Relaxed crystal structures

Zr2CH (P3m1), relaxed in PBE:
{"group": "P3m1", "cell": {"a": 3.346, "c": 5.473}, "sites": [["C", "1a", 0, 0, 0], ["Zr", "1b", "1/3", "2/3", 0.2283], ["Zr", "1c", "2/3", "1/3", 0.762], ["H", "1b", "1/3", "2/3", 0.6062]]}

Zr2CH2 (P-3m1), relaxed in PBE:
{"group": "P-3m1", "cell": {"a": 3.357, "c": 5.503}, "sites": [["C", "1a", 0, 0, 0], ["Zr", "2d", "1/3", "2/3", 0.2321], ["H", "2d", "1/3", "2/3", 0.6126]]}

Zr2CH (Fd-3m), relaxed in PBE:
{"group": "Fd-3m", "origin": 2, "cell": {"a": 9.347}, "sites": [["C", "16c", 0, 0, 0], ["H", "16d", 0.5, 0.5, 0.5], ["Zr", "32e", 0.2455, 0.2455, 0.2455]]}

Zr2NH (P3m1), relaxed in PBE:
{"group": "P3m1", "cell": {"a": 3.291, "c": 5.375}, "sites": [["N", "1a", 0, 0, 0], ["Zr", "1b", "1/3", "2/3", 0.2391], ["Zr", "1c", "2/3", "1/3", 0.7661], ["H", "1b", "1/3", "2/3", 0.6139]]}

Zr2TaC2H2 (R-3m), relaxed in PBE:
{"group": "R-3m", "cell": {"a": 3.29, "c": 24.125}, "sites": [["Ta", "3a", 0, 0, 0], ["Zr", "6c", 0, 0, 0.2285], ["C", "6c", 0, 0, 0.3853], ["H", "6c", 0, 0, 0.142]]}

ZrNbCH (P-3m1), relaxed in PBE:
{"group": "P-3m1", "cell": {"a": 3.244, "c": 10.55}, "sites": [["Nb", "2d", "1/3", "2/3", 0.1186], ["C", "2c", 0, 0, 0.2296], ["Zr", "2d", "1/3", "2/3", 0.6424], ["H", "2d", "1/3", "2/3", 0.4435]]}

Zr4Ta3C5H4 (P-3m1), relaxed in PBE:
{"group": "P-3m1", "cell": {"a": 3.26, "c": 18.775}, "sites": [["Ta", "1a", 0, 0, 0], ["C", "2d", "2/3", "1/3", 0.0672], ["Zr", "2d", "1/3", "2/3", 0.1357], ["H", "2c", 0, 0, 0.1846], ["H", "2d", "1/3", "2/3", 0.2475], ["Zr", "2c", 0, 0, 0.2958], ["C", "2d", "2/3", "1/3", 0.3658], ["Ta", "2d", "1/3", "2/3", 0.4315], ["C", "1b", 0, 0, 0.5]]}

ZrTaCH (P-3m1), relaxed in PBE:
{"group": "P-3m1", "cell": {"a": 3.23, "c": 10.536}, "sites": [["Ta", "2d", "1/3", "2/3", 0.1167], ["C", "2c", 0, 0, 0.228], ["Zr", "2d", "1/3", "2/3", 0.6428], ["H", "2d", "1/3", "2/3", 0.4438]]}
